Relaxed surfaces of GdCo (P63/mmc)

Miller indices refer to the conventional cell with roughly a = 4.6 Å, c = 4.6 Å. A slab's termination, or an adsorbate's site, needn't be the most stable one. Unless it was free, the lattice is the bulk crystal's, which may come from another functional.

A (10-10) slab (6 Co and 6 Gd atoms, net moment 39.4 μB), relaxed in r2SCAN:
12
Lattice="4.6556 0 0 0 4.5555 0 0 0 26.1317" pbc="T T F"
Gd 0 3.417 7.797
Co 2.328 2.283 9.028
Co 2.328 4.55 9.028
Gd 0 1.139 10.392
Gd 2.328 3.417 11.707
Co 0 0 13.066
Co 0 2.278 13.066
Gd 2.328 1.139 14.425
Gd 0 3.417 15.739
Co 2.328 0.006 17.103
Co 2.328 2.272 17.103
Gd 0 1.139 18.335

A (21-30) slab (14 Co and 14 Gd atoms, net moment 93.6 μB), relaxed in r2SCAN:
28
Lattice="4.5555 0 0 0 12.3176 0 0 0 25.5394" pbc="T T F"
Gd 3.417 11.467 7.938
Co 0 8.977 8.372
Co 2.277 8.977 8.372
Gd 1.139 6.435 8.614
Gd 3.417 3.372 9.188
Co 2.283 0.886 9.834
Co 4.55 0.886 9.834
Gd 1.139 10.602 10.371
Gd 3.417 7.976 10.723
Co 0 5.244 11.051
Co 2.277 5.244 11.051
Gd 1.139 2.637 11.785
Gd 3.417 0.053 12.37
Co 0 9.678 12.77
Co 2.278 9.678 12.77
Gd 1.139 6.986 13.169
Gd 3.417 4.402 13.754
Co 0 1.794 14.488
Co 2.278 1.794 14.488
Gd 1.139 11.38 14.817
Gd 3.417 8.755 15.168
Co 0.005 6.152 15.705
Co 2.273 6.152 15.705
Gd 1.139 3.667 16.351
Gd 3.417 0.604 16.925
Co 2.278 10.38 17.167
Co 4.555 10.38 17.167
Gd 1.139 7.889 17.601

A (11-20) slab (10 Co and 10 Gd atoms, net moment 67.2 μB), relaxed in r2SCAN:
20
Lattice="4.5555 0 0 0 8.0638 0 0 0 24.6913" pbc="T T F"
Gd 3.417 2.501 7.714
Gd 1.139 5.563 7.714
Co 0 0 7.883
Co 2.278 0 7.883
Co 0 4.032 9.921
Co 2.278 4.032 9.921
Gd 1.139 1.332 10.07
Gd 3.417 6.732 10.07
Co 0 0 12.346
Co 2.278 0 12.346
Gd 3.417 2.712 12.346
Gd 1.139 5.351 12.346
Gd 1.139 1.332 14.622
Gd 3.417 6.732 14.622
Co 0 4.032 14.77
Co 2.278 4.032 14.77
Co 0 0 16.808
Co 2.278 0 16.808
Gd 3.417 2.501 16.978
Gd 1.139 5.563 16.978

A (10-13) slab (32 Co and 32 Gd atoms, net moment 209.7 μB), relaxed in r2SCAN:
64
Lattice="9.3113 0 0 2.3278 12.9251 0 0 0 26.7484" pbc="T T F"
Gd 9.351 2.614 8.041
Gd 4.615 2.698 8.045
Co 7.014 4.327 8.443
Co 2.309 4.284 8.533
Gd 9.388 6.135 8.903
Gd 4.574 6.166 8.892
Co 4.229 9.275 9.067
Co 9.728 9.261 9.066
Gd 4.695 12.125 9.179
Gd 9.262 12.136 9.184
Co 2.315 10.652 9.307
Co 9.305 0.704 9.896
Co 4.659 0.861 9.951
Co 6.971 5.504 10.371
Gd 6.976 8.466 10.409
Gd 6.991 2.466 10.514
Co 2.337 5.379 10.506
Gd 2.32 2.428 10.591
Gd 2.331 8.269 10.783
Co 4.643 10.044 11.169
Co 9.326 10.047 11.161
Gd 2.333 11.681 11.9
Gd 6.981 11.657 11.869
Co 9.295 1.61 11.977
Co 4.669 1.653 12.061
Gd 4.683 4.559 12.057
Gd 9.282 4.559 12.076
Co 6.982 6.223 12.522
Co 2.325 6.121 12.661
Gd 9.244 7.862 13.136
Gd 4.716 7.848 13.174
Co 4.683 10.754 13.379
Co 9.284 10.761 13.369
Gd 2.395 0.728 13.612
Gd 6.923 0.742 13.575
Co 9.314 2.469 14.087
Co 4.657 2.367 14.226
Gd 2.357 4.031 14.672
Gd 6.956 4.031 14.691
Co 6.971 6.936 14.688
Co 2.345 6.98 14.772
Gd 2.323 9.834 14.849
Gd 6.986 9.858 14.879
Co 4.641 11.468 15.587
Co 9.324 11.471 15.579
Gd 9.308 0.321 15.965
Co 9.302 3.211 16.243
Gd 4.648 6.124 16.234
Gd 9.319 6.162 16.157
Gd 4.663 0.124 16.339
Co 4.668 3.086 16.378
Co 6.98 7.729 16.797
Co 2.334 7.886 16.852
Co 2.341 10.863 17.442
Gd 4.705 9.379 17.565
Gd 9.272 9.39 17.569
Co 9.738 12.24 17.682
Co 4.239 12.254 17.683
Gd 2.251 2.454 17.846
Gd 7.065 2.424 17.857
Co 9.33 4.306 18.215
Co 4.625 4.263 18.306
Gd 7.025 5.892 18.703
Gd 2.288 5.976 18.708
